Crystal record: Cs3HI2 (P4/mmm)

This crystal was derived from Rb3HBr2 (P4/mmm; itself a randomly generated crystal) by replacing Br by I, then replacing Rb by Cs.

How was it computed?
VASP relaxed the cell in PBE+D3(BJ), with PBE PAW potentials (H, I, Cs_sv), a 520 eV cutoff, Gaussian smearing of 0.02 eV. That geometry also served for G0W0@PBE (ABINIT).

Computing times, on virtual CPUs of a shared server
Method | k-points | One run
PBE+D3(BJ) (VASP) | 5×5×2 | not given
r2SCAN+D3(BJ) (GPAW) | 5×5×2 | 2.2 min on 2 CPUs
HSE06@PBE (GPAW) | 3×3×1 | 23 s on 2 CPUs
G0W0@PBE (ABINIT) | 2×2×1 | not given
One run is the wall time to compute the 6-atom cell from scratch, at fixed geometry with those k-points, plus any analysis of its bands, orbitals and charges, which differs between methods.

A machine-learned potential finds that this structure, once disturbed, distorts and gains at least 58 meV per atom. The G0W0@PBE k-mesh misses a band edge, which was reached by a step of 0.14 eV along the PBE+D3(BJ) bands. Spin-orbit coupling is left out of the properties listed below, though the crystal holds I. The formation energy's elemental references include the I2 molecule.

Where are the atoms?
{"space_group": "P4/mmm (No. 123)", "abc_angstrom": [5.247, 5.247, 11.905], "angles": [90, 90, 90], "sites": [["H", "1d", 0.5, 0.5, 0.5], ["I", "2g", 0, 0, 0.1867], ["Cs", "2h", 0.5, 0.5, 0.2295], ["Cs", "1b", 0, 0, 0.5]]}

What does the calculation predict?
Property | Method and value
Band gap (eV) | PBE+D3(BJ) gives 3.01, G0W0@PBE gives 4.92
Formation energy (eV/atom) | PBE+D3(BJ) gives −1.160
Volume per atom (Å³) | PBE+D3(BJ) gives 54.63
Harmonic-mean hole mass (m_e) | PBE+D3(BJ) gives 2.23

In PBE+D3(BJ) the gap is nearly direct; the valence edge is mainly H s; the conduction edge is mainly Cs d and Cs s. LDA in the program GPAW disagrees on the volume per atom, giving 50.00 Å³.

What is known of its stability?
At 0 K, PBE+D3(BJ) finds it unstable against strain.